Relaxed crystal structures

CaPbTeO6 (P312), relaxed in HSE06:
{"group": "P312", "cell": {"a": 5.396, "c": 5.007}, "sites": [["Ca", "1a", 0, 0, 0], ["Pb", "1d", "1/3", "2/3", 0.5], ["Te", "1f", "2/3", "1/3", 0.5], ["O", "6l", 0.3795, 0.0314, 0.7178]]}

InGaTeO6 (P312), relaxed in HSE06:
{"group": "P312", "cell": {"a": 5.082, "c": 4.361}, "sites": [["Te", "1a", 0, 0, 0], ["In", "1d", "1/3", "2/3", 0.5], ["Ga", "1f", "2/3", "1/3", 0.5], ["O", "6l", 0.3261, 0.019, 0.755]]}

ZnSnTeO6 (P312), relaxed in HSE06:
{"group": "P312", "cell": {"a": 5.195, "c": 4.526}, "sites": [["Zn", "1a", 0, 0, 0], ["Sn", "1d", "1/3", "2/3", 0.5], ["Te", "1f", "2/3", "1/3", 0.5], ["O", "6l", 0.3615, 0.0185, 0.7334]]}

TlAlTeO6 (P312), relaxed in HSE06:
{"group": "P312", "cell": {"a": 5.032, "c": 4.732}, "sites": [["Tl", "1a", 0, 0, 0], ["Al", "1d", "1/3", "2/3", 0.5], ["Te", "1f", "2/3", "1/3", 0.5], ["O", "6l", 0.3653, -0.0018, 0.7191]]}
